Relaxed point defects in Li5Sr2Pd5 (Pmmm)

Each is one defect in a periodic cell, named by the atoms that it adds and removes. Nearby atoms may have rearranged, and its site needn't be the most stable one. Unless it was free, the lattice is the bulk crystal's, which may come from another functional.

One interstitial Be atom (BeLi30Pd30Sr12), relaxed in r2SCAN with the lattice free:
73
Lattice="0.0091 -5.5754 -9.5458 -0.0183 0 19.0916 -12.3077 0 0.0117" pbc="T T T"
Li -2.013 -2.837 -3.3
Li -10.22 -2.807 -3.238
Li -6.112 -2.772 -3.246
Pd -12.268 -4.198 -2.474
Pd -8.14 -4.156 -2.374
Pd -4.11 -4.142 -2.366
Sr -6.1 -2.786 -0.071
Sr -2.002 -2.787 -0.086
Sr -10.212 -2.763 -0.03
Li -6.208 -0.001 1.716
Be -10.213 -0.001 1.809
Li -1.889 -0.001 1.825
Pd -8.363 -1.389 2.246
Pd -4.107 -1.411 2.237
Pd -12.268 -4.16 2.292
Pd -8.173 -4.176 2.291
Pd -4.054 -4.174 2.273
Pd -12.019 -1.366 2.302
Li -6.15 -2.769 3.095
Li -1.983 -2.708 3.126
Li -10.21 -2.82 3.191
Li -0.117 -0.001 4.633
Pd -4.118 -2.854 4.693
Pd -12.269 -2.754 4.701
Pd -8.146 -2.819 4.716
Sr -6.307 -0.001 4.735
Sr -2.916 -0.001 4.736
Sr -9.7 -0.001 4.763
Li -2.023 -2.74 6.246
Li -10.229 -2.771 6.308
Li -6.121 -2.805 6.3
Pd -12.283 -4.165 7.113
Pd -8.18 -4.185 7.131
Pd -4.057 -4.188 7.126
Pd -12.277 -1.38 7.072
Pd -8.149 -1.422 7.172
Pd -4.119 -1.435 7.18
Li -2.01 -0.001 7.633
Li -10.24 -0.001 7.714
Li -6.125 -0.001 7.743
Sr -10.221 -2.814 9.516
Sr -6.109 -2.791 9.475
Sr -2.011 -2.79 9.46
Li -12.285 -0.001 9.468
Li -8.188 -0.001 9.492
Li -4.047 -0.001 9.477
Li -10.242 -0.001 11.243
Li -6.12 -0.001 11.236
Li -2.011 -0.001 11.237
Pd -12.029 -4.212 11.848
Pd -8.373 -4.188 11.792
Pd -4.116 -4.166 11.783
Pd -12.277 -1.417 11.838
Pd -8.182 -1.401 11.836
Pd -4.064 -1.404 11.819
Li -6.159 -2.808 12.641
Li -1.992 -2.869 12.671
Li -10.219 -2.757 12.737
Pd -12.279 -2.823 14.247
Pd -4.127 -2.723 14.239
Sr -6.133 -0.001 14.246
Sr -2.011 -0.001 14.24
Pd -8.155 -2.759 14.262
Sr -10.235 -0.001 14.265
Pd -12.292 -1.412 16.659
Pd -8.189 -1.392 16.677
Pd -4.066 -1.389 16.671
Li -10.255 -0.001 17.253
Li -6.139 -0.001 17.29
Li -2 -0.001 17.276
Li -12.188 -0.001 19.071
Li -8.296 -0.001 19.053
Li -4.051 -0.001 19.055
